Relaxed point defects in Si2CN4 (Aea2)

Each is one defect in a periodic cell, named by the atoms that it adds and removes. Nearby atoms may have rearranged, and its site needn't be the most stable one. Unless it was free, the lattice is the bulk crystal's, which may come from another functional.

One interstitial N atom (C12N49Si24, charge -1), loosely relaxed in r2SCAN:
85
Lattice="10.9378 0 0 5.4689 -6.9626 -7.2748 5.4689 6.9626 -7.2748" pbc="T T T"
C 16.402 -0.041 -14.335
C 10.954 -0.256 -13.945
N 11.369 0.693 -13.317
N 19.232 -1.268 -11.936
C 19.108 -0.069 -11.907
N 13.915 -1.154 -11.774
N 18.976 1.127 -11.814
C 13.708 0.044 -11.697
N 13.541 1.225 -11.535
Si 10.426 -2.814 -9.764
Si 14.117 4.035 -9.78
Si 13.104 -4.213 -9.747
Si 7.689 -4.103 -9.666
Si 15.835 -2.868 -9.698
N 10.968 -1.219 -9.655
Si 11.393 2.81 -9.748
Si 16.897 2.77 -9.706
Si 8.683 4.168 -9.717
C 10.953 -0.012 -9.597
N 10.941 1.19 -9.488
N 16.124 -1.226 -9.397
C 16.385 -0.048 -9.424
N 16.662 1.125 -9.378
N 11.595 -3.834 -8.984
N 14.331 -3.285 -8.967
N 8.897 -3.051 -8.986
N 12.901 3.108 -8.965
N 7.452 3.233 -8.96
N 15.628 3.688 -8.989
N 10.188 3.783 -8.955
N 17.096 -3.77 -8.925
Si 11.425 -4.19 -7.303
Si 14.136 -2.915 -7.3
Si 8.867 -2.523 -7.325
N 9.045 -0.826 -7.32
Si 13.049 2.712 -7.305
Si 7.629 2.921 -7.281
Si 10.386 4.128 -7.28
Si 15.748 4.089 -7.325
Si 6.179 -3.792 -7.202
N 15.824 5.76 -7.151
N 13.613 -1.322 -7.082
C 13.51 -0.122 -7.103
C 8.5 0.237 -7.15
N 13.392 1.077 -7.066
N 10.959 -5.798 -7.043
N 10.916 5.715 -7.019
N 7.986 1.308 -6.937
N 10.28 -3.16 -6.552
N 6.11 3.255 -6.551
N 12.962 -3.93 -6.544
N 15.652 -3.159 -6.539
N 7.515 -3.015 -6.48
N 11.545 3.08 -6.526
N 14.282 3.633 -6.536
N 8.847 3.891 -6.531
N 6.697 -5.194 -6.374
Si 7.532 -4.212 -5.045
Si 13.099 -4.223 -4.85
Si 4.858 -2.807 -4.852
Si 5.979 2.826 -4.896
Si 14.144 4.061 -4.88
Si 10.345 -2.901 -4.849
Si 11.422 2.742 -4.836
Si 8.717 4.198 -4.834
C 5.387 0.016 -4.672
N 5.666 1.188 -4.677
N 5.092 -1.149 -4.613
C 10.908 -0.082 -4.566
N 10.767 -1.278 -4.524
N 11.052 1.119 -4.539
N 8.835 -3.271 -4.158
N 11.573 -3.886 -4.117
N 6.099 -3.717 -4.107
N 3.341 -3.193 -4.113
N 12.939 3.123 -4.087
N 7.482 3.199 -4.131
N 4.73 3.734 -4.141
N 10.223 3.736 -4.098
N 8.243 -1.289 -2.266
C 8.108 -0.094 -2.291
N 7.962 1.108 -2.269
N 2.883 -1.153 -2.187
C 2.773 0.049 -2.184
N 2.677 1.251 -2.125

One interstitial N atom (C12N49Si24, charge -3), loosely relaxed in r2SCAN:
85
Lattice="10.9378 0 0 5.4689 -6.9626 -7.2748 5.4689 6.9626 -7.2748" pbc="T T T"
C 16.453 -0.021 -14.363
C 11.413 -0.169 -13.831
N 12.37 -0.748 -13.034
C 13.314 -0.143 -12.232
C 19.143 -0.019 -11.901
N 13.414 1.143 -11.895
N 19.015 1.181 -11.869
N 19.249 -1.218 -11.845
N 14.224 -1.005 -11.705
Si 13.15 -4.119 -9.757
Si 14.193 4.128 -9.751
Si 7.671 -4.148 -9.691
Si 15.906 -2.862 -9.703
Si 10.407 -2.807 -9.721
Si 11.472 2.839 -9.746
Si 16.903 2.797 -9.692
Si 8.726 4.137 -9.714
N 10.808 -1.185 -9.473
C 10.946 0.013 -9.524
N 11.059 1.212 -9.489
N 16.39 -1.259 -9.354
C 16.459 -0.054 -9.448
N 16.588 1.148 -9.437
N 11.629 -3.784 -8.972
N 14.37 -3.193 -8.961
N 8.884 -3.134 -8.968
N 7.497 3.188 -8.966
N 12.967 3.191 -8.958
N 10.235 3.767 -8.964
N 15.689 3.779 -8.968
N 17.088 -3.884 -8.948
Si 11.469 -4.154 -7.297
Si 14.226 -2.856 -7.289
Si 8.735 -2.781 -7.278
Si 13.145 2.815 -7.293
Si 7.66 2.896 -7.265
Si 10.406 4.128 -7.285
Si 15.881 4.317 -7.29
Si 6.016 -4.307 -7.226
N 16.039 5.934 -7.173
C 13.665 -0.028 -7.084
C 8.277 0.071 -7.057
N 13.52 1.17 -7.079
N 10.898 5.741 -7.111
N 11.102 -5.783 -7.042
N 13.801 -1.226 -7.023
N 8.53 -1.108 -7.046
N 8.049 1.255 -7.014
N 5.783 -5.819 -6.756
N 6.128 3.199 -6.567
N 12.984 -3.808 -6.539
N 7.508 -3.669 -6.544
N 10.262 -3.186 -6.547
N 15.723 -3.199 -6.548
N 11.615 3.136 -6.535
N 8.901 3.838 -6.531
N 14.35 3.771 -6.544
Si 7.645 -4.27 -4.907
Si 13.142 -4.163 -4.86
Si 10.381 -2.878 -4.854
Si 4.936 -2.8 -4.89
Si 6.026 2.895 -4.89
Si 14.195 4.128 -4.879
Si 11.459 2.796 -4.846
Si 8.743 4.359 -4.841
N 5.188 -1.123 -4.694
C 5.453 0.055 -4.674
N 10.791 -1.245 -4.595
C 10.97 -0.053 -4.63
N 11.164 1.137 -4.617
N 5.707 1.234 -4.601
N 11.622 -3.83 -4.109
N 6.162 -3.685 -4.104
N 3.411 -3.171 -4.119
N 8.874 -3.219 -4.136
N 12.988 3.153 -4.106
N 7.517 3.274 -4.128
N 10.249 3.731 -4.096
N 4.761 3.779 -4.11
N 8.276 -1.202 -2.298
C 8.171 -0.002 -2.291
N 8.03 1.199 -2.264
N 2.908 -1.19 -2.191
C 2.794 0.01 -2.203
N 2.717 1.213 -2.182

One interstitial N atom (C12N49Si24, charge +2, atomic moments summing to 0.7 μB), loosely relaxed in r2SCAN:
85
Lattice="10.9378 0 0 5.4689 -6.9626 -7.2748 5.4689 6.9626 -7.2748" pbc="T T T"
C 10.942 -0.01 -14.301
C 16.424 0.061 -14.297
N 13.753 -1.239 -12.552
C 13.59 0.01 -12.256
N 13.464 1.15 -12.042
C 19.126 -0.019 -11.891
N 18.926 1.169 -11.877
N 19.319 -1.208 -11.843
Si 7.693 -4.118 -9.686
Si 10.417 -2.82 -9.712
Si 15.881 -2.799 -9.653
Si 11.439 2.79 -9.697
Si 16.92 2.849 -9.703
Si 14.167 4.123 -9.67
Si 8.732 4.185 -9.741
Si 13.132 -4.177 -9.639
N 10.901 -1.213 -9.52
N 16.195 -1.158 -9.46
C 10.936 -0.009 -9.492
C 16.412 0.028 -9.439
N 10.99 1.195 -9.417
N 16.614 1.216 -9.37
N 8.885 -3.092 -8.954
N 7.505 3.236 -8.958
N 10.249 3.825 -8.965
N 11.605 -3.812 -8.94
N 17.103 -3.773 -8.949
N 14.351 -3.168 -8.945
N 12.959 3.118 -8.937
N 15.697 3.802 -8.943
Si 6.01 -4.157 -7.285
Si 11.439 -4.092 -7.255
Si 14.201 -2.836 -7.257
Si 8.743 -2.724 -7.284
Si 7.619 2.808 -7.328
Si 13.113 2.764 -7.256
Si 15.831 4.149 -7.267
Si 10.529 4.224 -7.34
N 5.781 -5.806 -7.012
N 13.906 -1.205 -6.977
N 8.371 -1.071 -7.032
C 13.645 -0.031 -6.982
C 8.329 0.127 -6.995
N 10.877 5.814 -7.026
N 16.138 5.779 -6.959
N 11.008 -5.706 -6.931
N 13.383 1.145 -6.924
N 8.305 1.347 -6.896
N 8.815 4.025 -6.556
N 8.215 5.379 -6.632
N 12.965 -3.787 -6.526
N 7.516 -3.704 -6.53
N 15.714 -3.235 -6.53
N 10.248 -3.079 -6.518
N 6.155 3.184 -6.529
N 11.577 3.173 -6.511
N 14.331 3.742 -6.519
Si 13.133 -4.162 -4.855
Si 7.651 -4.027 -4.869
Si 4.927 -2.852 -4.865
Si 5.972 2.781 -4.854
Si 10.405 -2.787 -4.827
Si 11.475 2.814 -4.826
Si 14.191 4.131 -4.847
Si 8.747 4.024 -4.746
N 5.351 -1.239 -4.611
C 5.516 -0.047 -4.642
N 5.702 1.146 -4.619
N 10.687 -1.157 -4.508
C 10.868 0.033 -4.543
N 11.021 1.23 -4.512
N 6.151 -3.828 -4.103
N 11.62 -3.773 -4.102
N 3.426 -3.205 -4.111
N 8.895 -3.215 -4.071
N 7.495 3.171 -4.064
N 12.977 3.166 -4.092
N 4.771 3.749 -4.106
N 10.256 3.835 -4.083
N 2.91 -1.145 -2.313
N 8.242 -1.233 -2.165
C 2.777 0.049 -2.233
C 8.152 -0.032 -2.178
N 2.652 1.243 -2.095
N 8.054 1.171 -2.137

One interstitial N atom (C12N49Si24, charge -2, atomic moments summing to 0.7 μB), loosely relaxed in r2SCAN:
85
Lattice="10.9378 0 0 5.4689 -6.9626 -7.2748 5.4689 6.9626 -7.2748" pbc="T T T"
C 16.424 -0.015 -14.33
C 11.422 -0.061 -14.037
N 12.737 -0.322 -13.638
C 13.327 -0.091 -12.39
C 19.141 -0.022 -11.882
N 13.44 1.124 -11.903
N 18.979 1.172 -11.852
N 13.838 -1.154 -11.786
N 19.277 -1.218 -11.823
Si 13.156 -4.157 -9.72
Si 7.673 -4.142 -9.694
Si 10.423 -2.821 -9.71
Si 15.887 -2.823 -9.708
Si 11.492 2.816 -9.722
Si 16.93 2.83 -9.687
Si 8.752 4.138 -9.709
Si 14.212 4.122 -9.725
C 10.954 -0.001 -9.483
C 16.41 0 -9.454
N 10.806 -1.198 -9.446
N 16.282 -1.199 -9.406
N 11.077 1.197 -9.441
N 16.566 1.197 -9.42
N 11.638 -3.795 -8.957
N 17.099 -3.801 -8.955
N 8.904 -3.165 -8.962
N 14.371 -3.195 -8.955
N 7.524 3.187 -8.958
N 10.266 3.774 -8.959
N 15.726 3.819 -8.951
N 12.997 3.164 -8.947
Si 6.014 -4.226 -7.257
Si 11.48 -4.157 -7.282
Si 8.745 -2.808 -7.28
Si 14.226 -2.846 -7.279
Si 13.164 2.811 -7.274
Si 7.675 2.853 -7.272
Si 10.419 4.126 -7.279
Si 15.901 4.282 -7.26
C 8.243 0.029 -7.061
C 13.664 -0.025 -7.053
N 5.599 -5.775 -6.953
N 11.087 -5.779 -7.025
N 8.466 -1.155 -7.046
N 13.801 -1.223 -7.013
N 8.028 1.213 -7.02
N 13.517 1.171 -7.025
N 10.841 5.749 -7.041
N 16.091 5.88 -7.001
N 12.997 -3.811 -6.529
N 7.522 -3.72 -6.538
N 10.27 -3.181 -6.536
N 15.739 -3.164 -6.539
N 6.164 3.202 -6.539
N 11.636 3.154 -6.527
N 8.918 3.777 -6.532
N 14.376 3.767 -6.528
Si 7.673 -4.254 -4.888
Si 13.151 -4.164 -4.85
Si 4.954 -2.827 -4.866
Si 6.022 2.833 -4.873
Si 14.215 4.131 -4.864
Si 8.713 4.24 -4.854
Si 10.397 -2.852 -4.85
Si 11.465 2.816 -4.844
N 5.272 -1.182 -4.595
N 10.762 -1.212 -4.593
C 5.449 0.009 -4.641
C 10.933 -0.018 -4.618
N 5.614 1.204 -4.629
N 11.105 1.176 -4.591
N 6.175 -3.754 -4.101
N 11.639 -3.792 -4.099
N 3.434 -3.195 -4.109
N 8.897 -3.238 -4.115
N 7.537 3.149 -4.116
N 12.997 3.158 -4.105
N 4.791 3.777 -4.104
N 10.251 3.787 -4.109
N 8.284 -1.22 -2.267
N 2.933 -1.189 -2.215
C 2.773 0.005 -2.204
C 8.174 -0.021 -2.229
N 2.63 1.201 -2.166
N 8.027 1.175 -2.161

One interstitial Si atom (C12N48Si25, charge +4), loosely relaxed in r2SCAN:
85
Lattice="10.9378 0 0 5.4689 -6.9626 -7.2748 5.4689 6.9626 -7.2748" pbc="T T T"
C 11.025 -0.022 -14.262
C 16.396 0.027 -14.289
N 18.979 1.124 -11.959
C 19.091 -0.07 -11.893
N 13.625 1.351 -11.931
N 19.19 -1.268 -11.766
C 13.706 0.167 -11.85
N 13.794 -1.043 -11.696
N 16.269 -1.319 -9.813
Si 7.668 -4.224 -9.684
Si 13.098 -4.068 -9.723
Si 15.857 -2.928 -9.71
Si 10.369 -2.78 -9.72
Si 16.94 2.678 -9.665
Si 11.465 2.844 -9.711
Si 8.696 4.079 -9.682
Si 14.263 4.111 -9.687
C 16.39 -0.127 -9.624
C 10.966 0.012 -9.473
N 11.151 1.203 -9.459
N 10.789 -1.186 -9.417
N 16.508 1.056 -9.417
N 17.059 -3.886 -8.966
N 11.605 -3.816 -9
N 8.849 -3.146 -8.965
N 12.986 3.25 -8.963
N 10.245 3.816 -8.953
N 14.343 -3.243 -8.948
N 7.556 2.972 -8.899
N 15.755 3.738 -8.946
Si 5.985 -4.156 -7.253
Si 11.457 -4.133 -7.293
Si 8.743 -2.773 -7.3
Si 14.179 -2.811 -7.264
Si 13.144 2.822 -7.299
Si 15.878 4.144 -7.271
Si 10.412 4.22 -7.303
Si 7.665 2.86 -7.203
N 11.082 -5.748 -7.09
N 13.831 -1.176 -7.137
C 13.638 0.01 -7.087
N 8.522 -0.994 -6.989
N 13.425 1.196 -6.973
N 5.38 5.744 -7.002
N 5.748 -5.794 -6.919
N 10.778 5.797 -6.874
C 8.421 0.116 -6.602
N 11.601 3.189 -6.559
N 8.844 3.941 -6.561
N 12.953 -3.772 -6.529
N 7.481 -3.62 -6.532
N 15.684 -3.196 -6.53
N 10.244 -3.146 -6.535
N 6.121 3.101 -6.528
N 14.352 3.789 -6.535
N 8.327 1.334 -6.184
Si 13.142 -4.217 -4.865
Si 7.658 -3.999 -4.867
Si 5.907 2.763 -4.869
Si 11.511 2.791 -4.929
Si 14.172 4.13 -4.859
Si 8.667 4.419 -4.94
Si 10.455 -2.917 -4.847
Si 4.877 -2.83 -4.85
C 10.88 -0.055 -4.687
N 10.664 1.198 -4.658
N 5.145 -1.171 -4.618
N 10.947 -1.225 -4.645
C 5.419 -0.009 -4.57
N 5.737 1.161 -4.456
Si 8.962 1.887 -4.513
N 7.575 3.174 -4.221
N 10.035 3.483 -4.16
N 11.624 -3.883 -4.072
N 6.157 -3.717 -4.1
N 3.391 -3.244 -4.081
N 8.906 -3.042 -4.111
N 12.956 3.081 -4.114
N 4.766 3.779 -4.111
N 8.354 1.239 -2.949
C 8.457 0.038 -2.52
N 8.556 -1.084 -2.19
C 2.676 -0.085 -2.163
N 2.625 1.126 -2.167
N 2.708 -1.294 -2.112

One interstitial Si atom (C12N48Si25, charge +3, atomic moments summing to 0.6 μB), loosely relaxed in r2SCAN:
85
Lattice="10.9378 0 0 5.4689 -6.9626 -7.2748 5.4689 6.9626 -7.2748" pbc="T T T"
C 10.971 -0.009 -14.274
C 16.409 -0.011 -14.305
C 19.127 -0.048 -11.872
N 18.982 1.144 -11.928
N 13.604 1.314 -11.877
N 19.268 -1.242 -11.757
C 13.741 0.13 -11.847
N 13.897 -1.074 -11.739
N 16.331 -1.266 -9.804
Si 7.654 -4.201 -9.691
Si 15.869 -2.858 -9.687
Si 10.366 -2.817 -9.718
Si 16.912 2.742 -9.692
Si 11.449 2.817 -9.708
Si 8.692 4.102 -9.703
Si 14.221 4.141 -9.682
Si 13.099 -4.002 -9.648
C 16.412 -0.07 -9.619
N 10.805 -1.217 -9.463
C 10.974 -0.019 -9.488
N 11.167 1.172 -9.456
N 16.496 1.116 -9.418
N 11.591 -3.82 -8.959
N 17.053 -3.847 -8.954
N 8.865 -3.203 -8.971
N 7.498 3.086 -8.961
N 12.959 3.254 -8.955
N 10.219 3.77 -8.954
N 15.72 3.773 -8.95
N 14.339 -3.113 -8.927
Si 11.448 -4.157 -7.264
Si 8.718 -2.802 -7.31
Si 7.653 2.811 -7.286
Si 13.134 2.842 -7.29
Si 15.874 4.147 -7.267
Si 10.383 4.168 -7.301
Si 5.976 -4.15 -7.249
Si 14.178 -2.777 -7.228
N 11.111 -5.784 -7.053
N 8.409 -1.139 -7.146
C 8.267 0.045 -7.062
N 13.803 -1.161 -6.994
C 13.638 0.03 -7.024
N 13.457 1.223 -6.979
N 5.345 5.757 -7.009
N 5.661 -5.777 -6.937
N 10.786 5.758 -6.944
N 8.181 1.248 -6.844
N 8.832 3.879 -6.557
N 12.96 -3.782 -6.531
N 7.486 -3.708 -6.53
N 10.223 -3.187 -6.536
N 15.693 -3.169 -6.523
N 6.135 3.136 -6.527
N 11.592 3.17 -6.54
N 14.342 3.81 -6.53
Si 13.13 -4.199 -4.861
Si 7.652 -4.038 -4.86
Si 10.417 -2.902 -4.865
Si 5.962 2.76 -4.871
Si 11.517 2.79 -4.903
Si 8.673 4.345 -4.936
Si 4.888 -2.821 -4.841
Si 14.196 4.137 -4.849
N 10.935 -1.235 -4.665
N 5.184 -1.176 -4.571
C 10.984 -0.061 -4.636
C 5.498 -0.021 -4.567
N 5.858 1.137 -4.489
N 10.822 1.187 -4.524
Si 9.037 1.823 -4.298
N 11.598 -3.865 -4.101
N 6.143 -3.748 -4.099
N 3.383 -3.214 -4.101
N 8.877 -3.047 -4.102
N 12.96 3.128 -4.11
N 7.569 3.193 -4.134
N 10.055 3.48 -4.098
N 4.778 3.734 -4.111
N 8.414 1.323 -2.649
C 8.423 0.092 -2.329
C 2.686 -0.057 -2.181
N 2.567 1.145 -2.196
N 2.789 -1.256 -2.118
N 8.482 -1.069 -2.134

One interstitial C atom (C13N48Si24, charge +4), loosely relaxed in r2SCAN:
85
Lattice="10.9378 0 0 5.4689 -6.9626 -7.2748 5.4689 6.9626 -7.2748" pbc="T T T"
C 11.125 0.048 -14.256
C 16.28 0.013 -14.19
N 13.088 -1.467 -12.628
C 13.209 -0.179 -12.367
N 13.334 0.949 -12.084
N 19.452 -1.111 -11.974
C 19.227 0.075 -11.892
N 19.039 1.258 -11.778
Si 7.72 -4.108 -9.701
Si 15.878 -2.772 -9.69
Si 11.474 2.814 -9.661
Si 17.001 2.809 -9.744
Si 14.211 4.095 -9.715
Si 8.777 4.224 -9.69
Si 13.179 -4.218 -9.589
Si 10.461 -2.789 -9.632
N 16.225 -1.156 -9.451
C 16.392 0.034 -9.495
N 16.534 1.23 -9.479
N 10.905 -1.187 -9.372
C 10.953 0.018 -9.39
N 11.007 1.225 -9.365
N 17.125 -3.732 -8.962
N 7.579 3.154 -8.968
N 15.777 3.793 -8.97
N 11.64 -3.84 -8.926
N 14.38 -3.173 -8.941
N 8.925 -3.144 -8.934
N 13.028 3.118 -8.95
N 10.31 3.882 -8.947
Si 7.814 2.675 -7.378
Si 15.799 4.115 -7.353
Si 6.036 -3.987 -7.306
Si 8.786 -2.812 -7.266
Si 14.209 -2.785 -7.267
Si 13.166 2.797 -7.266
Si 10.465 4.188 -7.262
Si 11.5 -4.167 -7.234
N 5.647 -5.766 -7.131
N 8.302 -1.21 -6.96
N 13.9 -1.165 -6.986
C 7.966 -0.063 -6.999
C 13.704 0.021 -6.976
N 7.579 1.097 -6.976
N 11.127 -5.79 -6.916
N 13.515 1.21 -6.895
N 5.691 5.717 -6.824
N 10.432 5.82 -6.833
N 7.553 -3.836 -6.531
N 13.025 -3.78 -6.518
N 10.286 -3.155 -6.517
N 15.739 -3.17 -6.507
N 11.716 3.292 -6.509
N 9.026 3.481 -6.53
N 14.423 3.784 -6.509
N 6.365 3.655 -6.384
C 6.644 5.027 -6.136
Si 7.666 -4.121 -4.856
N 5.446 1.243 -4.926
Si 11.555 2.843 -4.858
Si 8.818 3.72 -4.881
Si 13.195 -4.089 -4.838
Si 4.98 -2.791 -4.832
Si 10.442 -2.778 -4.848
C 5.452 0.03 -4.786
Si 14.257 4.209 -4.817
Si 5.984 2.782 -4.719
N 5.446 -1.16 -4.63
C 10.895 0.049 -4.615
N 11.103 1.241 -4.624
N 10.648 -1.132 -4.546
N 6.178 -3.827 -4.089
N 11.683 -3.706 -4.102
N 8.94 -3.305 -4.096
N 3.465 -3.089 -4.089
N 13.039 3.243 -4.092
N 4.847 3.845 -4.058
N 10.281 3.818 -4.101
N 7.547 3.016 -4.04
N 2.58 1.224 -2.165
N 8.425 -1.251 -2.117
C 8.259 -0.055 -2.124
C 2.709 0.027 -2.147
N 2.796 -1.177 -2.03
N 8.12 1.139 -2.047

One interstitial C atom (C13N48Si24, charge +3, atomic moments summing to 0.6 μB), loosely relaxed in r2SCAN:
85
Lattice="10.9378 0 0 5.4689 -6.9626 -7.2748 5.4689 6.9626 -7.2748" pbc="T T T"
C 11.119 0.033 -14.268
C 16.313 -0.002 -14.211
N 13.157 -1.47 -12.571
C 13.247 -0.208 -12.289
N 13.338 0.944 -12.039
N 19.419 -1.119 -11.936
C 19.204 0.068 -11.874
N 19.011 1.252 -11.773
Si 7.706 -4.108 -9.699
Si 15.872 -2.758 -9.687
Si 11.478 2.803 -9.666
Si 16.992 2.836 -9.734
Si 14.209 4.094 -9.712
Si 8.776 4.208 -9.692
Si 13.179 -4.208 -9.615
Si 10.457 -2.805 -9.636
C 16.374 0.055 -9.49
N 16.51 1.252 -9.495
N 10.903 -1.201 -9.373
N 16.211 -1.137 -9.427
C 10.959 0.004 -9.392
N 11.021 1.21 -9.36
N 17.116 -3.724 -8.962
N 7.574 3.16 -8.963
N 15.77 3.816 -8.951
N 10.306 3.859 -8.953
N 11.643 -3.847 -8.926
N 8.92 -3.153 -8.932
N 14.374 -3.167 -8.938
N 13.027 3.117 -8.943
Si 7.776 2.698 -7.351
Si 6.026 -4.026 -7.303
Si 8.773 -2.827 -7.259
Si 14.213 -2.79 -7.261
Si 13.172 2.803 -7.257
Si 10.454 4.159 -7.268
Si 15.816 4.156 -7.325
Si 11.5 -4.173 -7.236
N 5.641 -5.769 -7.108
N 8.322 -1.216 -6.964
N 13.89 -1.168 -6.978
C 7.983 -0.067 -7.019
C 13.712 0.021 -6.971
N 7.591 1.087 -7.015
N 11.149 -5.8 -6.923
N 13.541 1.214 -6.894
N 10.49 5.8 -6.87
N 5.688 5.724 -6.813
N 7.546 -3.849 -6.527
N 13.022 -3.78 -6.512
N 10.281 -3.17 -6.513
N 15.742 -3.168 -6.509
N 11.707 3.269 -6.508
N 9.021 3.49 -6.521
N 14.417 3.803 -6.508
N 6.376 3.604 -6.406
C 6.795 5.019 -6.285
Si 7.675 -4.186 -4.853
N 5.48 1.246 -4.901
Si 11.521 2.857 -4.85
Si 8.776 3.864 -4.886
Si 13.189 -4.089 -4.83
Si 4.991 -2.792 -4.833
Si 10.424 -2.781 -4.846
C 5.467 0.035 -4.769
Si 5.992 2.812 -4.751
Si 14.246 4.205 -4.813
N 5.445 -1.159 -4.623
N 10.623 -1.126 -4.565
C 10.872 0.057 -4.607
N 11.087 1.248 -4.591
N 6.183 -3.834 -4.09
N 11.681 -3.685 -4.097
N 8.935 -3.326 -4.089
N 3.472 -3.103 -4.093
N 13.017 3.244 -4.089
N 4.829 3.835 -4.056
N 10.263 3.861 -4.105
N 7.546 3.05 -4.049
N 8.386 -1.249 -2.159
C 2.711 0.027 -2.166
C 8.249 -0.049 -2.154
N 2.563 1.223 -2.165
N 2.823 -1.174 -2.078
N 8.132 1.148 -2.07

N in place of one Si atom (C12N49Si23, charge +1), loosely relaxed in r2SCAN:
84
Lattice="10.9378 0 0 5.4689 -6.9626 -7.2748 5.4689 6.9626 -7.2748" pbc="T T T"
C 16.483 -0.05 -14.281
C 10.722 0.031 -14.017
N 13.576 1.17 -12.349
C 13.703 -0.008 -12.108
N 13.866 -1.173 -11.832
N 19.273 -1.217 -11.836
C 19.128 -0.018 -11.847
N 18.956 1.176 -11.779
Si 13.151 -4.228 -9.732
Si 10.459 -2.873 -9.719
Si 15.811 -2.715 -9.684
Si 11.457 2.746 -9.682
Si 16.942 2.896 -9.709
Si 14.148 4.073 -9.74
Si 8.783 4.199 -9.745
Si 7.674 -4.151 -9.583
C 10.953 -0.069 -9.46
C 16.408 0.072 -9.452
N 10.87 -1.272 -9.402
N 16.16 -1.115 -9.417
N 11.04 1.132 -9.443
N 16.649 1.244 -9.423
N 11.64 -3.882 -8.958
N 8.93 -3.189 -8.955
N 14.346 -3.208 -8.969
N 7.518 3.304 -8.98
N 10.26 3.763 -8.956
N 15.667 3.779 -8.972
N 12.976 3.074 -8.939
N 17.128 -3.516 -8.665
Si 11.503 -4.21 -7.275
N 6.144 -3.455 -7.311
Si 14.239 -2.866 -7.317
Si 8.809 -2.71 -7.334
Si 13.124 2.737 -7.251
Si 7.654 2.908 -7.306
Si 10.434 4.108 -7.265
Si 15.812 4.212 -7.28
N 8.499 -1.102 -7.068
C 8.255 0.085 -7.114
N 8.014 1.258 -7.116
N 16.06 5.806 -7.097
C 13.756 -0.078 -6.987
N 13.454 1.083 -7.003
N 10.851 5.721 -7.012
N 11.182 -5.819 -6.934
N 14.065 -1.251 -6.914
N 7.338 -3.542 -6.641
N 5.028 -3.121 -6.648
N 6.139 3.226 -6.561
N 13.046 -3.813 -6.532
N 10.233 -3.248 -6.539
N 11.61 3.101 -6.484
N 14.33 3.689 -6.487
N 8.905 3.803 -6.519
N 5.385 -5.786 -6.428
Si 7.595 -4.209 -4.951
Si 10.368 -2.863 -4.858
Si 5.995 2.821 -4.902
Si 13.17 -4.168 -4.844
Si 5.043 -2.836 -4.835
Si 11.457 2.77 -4.795
Si 8.73 4.148 -4.843
Si 14.177 4.116 -4.82
N 5.504 -1.239 -4.676
C 5.563 -0.029 -4.696
N 5.636 1.171 -4.674
N 10.637 -1.214 -4.625
C 10.867 -0.032 -4.591
N 11.088 1.153 -4.504
N 8.841 -3.291 -4.159
N 3.484 -3.159 -4.169
N 6.168 -3.866 -4.089
N 11.647 -3.753 -4.12
N 7.506 3.169 -4.116
N 4.77 3.735 -4.101
N 10.25 3.771 -4.05
N 12.94 3.167 -3.98
N 8.189 -1.28 -2.291
N 3.04 -1.098 -2.269
C 8.164 -0.076 -2.271
N 8.12 1.133 -2.216
C 2.668 0.037 -2.128
N 2.301 1.182 -1.947

N in place of one Si atom (C12N49Si23, charge +3), loosely relaxed in r2SCAN:
84
Lattice="10.9378 0 0 5.4689 -6.9626 -7.2748 5.4689 6.9626 -7.2748" pbc="T T T"
C 16.486 -0.043 -14.255
C 11.332 -0.238 -13.782
N 11.756 0.882 -13.416
N 12.957 1.045 -12.625
C 13.513 -0.049 -12.22
N 13.881 -1.124 -11.919
C 19.141 0.012 -11.852
N 19.253 -1.191 -11.821
N 19.039 1.217 -11.823
Si 13.132 -4.242 -9.732
Si 10.46 -2.859 -9.722
Si 15.788 -2.698 -9.682
Si 11.419 2.755 -9.674
Si 16.946 2.904 -9.712
Si 14.118 4.043 -9.744
Si 8.769 4.239 -9.739
Si 7.68 -4.133 -9.592
C 10.946 -0.063 -9.468
C 16.388 0.088 -9.457
N 10.991 1.141 -9.491
N 10.916 -1.269 -9.395
N 16.103 -1.092 -9.439
N 16.651 1.255 -9.423
N 11.621 -3.898 -8.966
N 8.921 -3.155 -8.966
N 14.332 -3.22 -8.976
N 7.505 3.337 -8.979
N 10.245 3.788 -8.952
N 15.656 3.804 -8.973
N 12.951 3.062 -8.937
N 17.113 -3.485 -8.655
Si 11.488 -4.212 -7.279
N 6.123 -3.41 -7.318
Si 14.197 -2.842 -7.334
Si 8.815 -2.676 -7.348
Si 7.662 2.906 -7.321
Si 10.437 4.126 -7.264
Si 15.8 4.115 -7.282
Si 13.108 2.744 -7.246
C 8.259 0.1 -7.105
N 8.046 1.277 -7.119
N 8.474 -1.09 -7.041
C 13.78 -0.053 -6.979
N 13.504 1.115 -6.967
N 10.872 5.725 -6.986
N 11.152 -5.809 -6.891
N 14.078 -1.231 -6.936
N 5.315 5.763 -6.949
N 7.31 -3.508 -6.65
N 15.929 -3.188 -6.641
N 6.141 3.214 -6.558
N 13.028 -3.797 -6.54
N 10.215 -3.244 -6.549
N 11.595 3.095 -6.484
N 8.89 3.831 -6.521
N 14.307 3.754 -6.499
Si 7.524 -4.127 -4.962
Si 10.358 -2.877 -4.871
Si 5.98 2.829 -4.888
Si 13.16 -4.138 -4.848
Si 5 -2.783 -4.832
N 5.533 -1.216 -4.754
Si 11.455 2.74 -4.8
Si 8.764 4.075 -4.847
Si 14.153 4.145 -4.808
C 5.577 -0.006 -4.715
N 10.518 -1.225 -4.58
C 10.799 -0.05 -4.569
N 5.65 1.189 -4.638
N 11.056 1.13 -4.5
N 8.852 -3.442 -4.154
N 3.452 -3.104 -4.169
N 6.117 -3.837 -4.092
N 11.636 -3.748 -4.121
N 7.494 3.21 -4.114
N 4.762 3.769 -4.114
N 12.932 3.164 -3.988
N 10.256 3.773 -4.047
N 8.178 -1.303 -2.38
C 8.144 -0.096 -2.34
N 8.106 1.111 -2.267
N 3.023 -1.06 -2.249
C 2.651 0.073 -2.108
N 2.272 1.214 -1.903
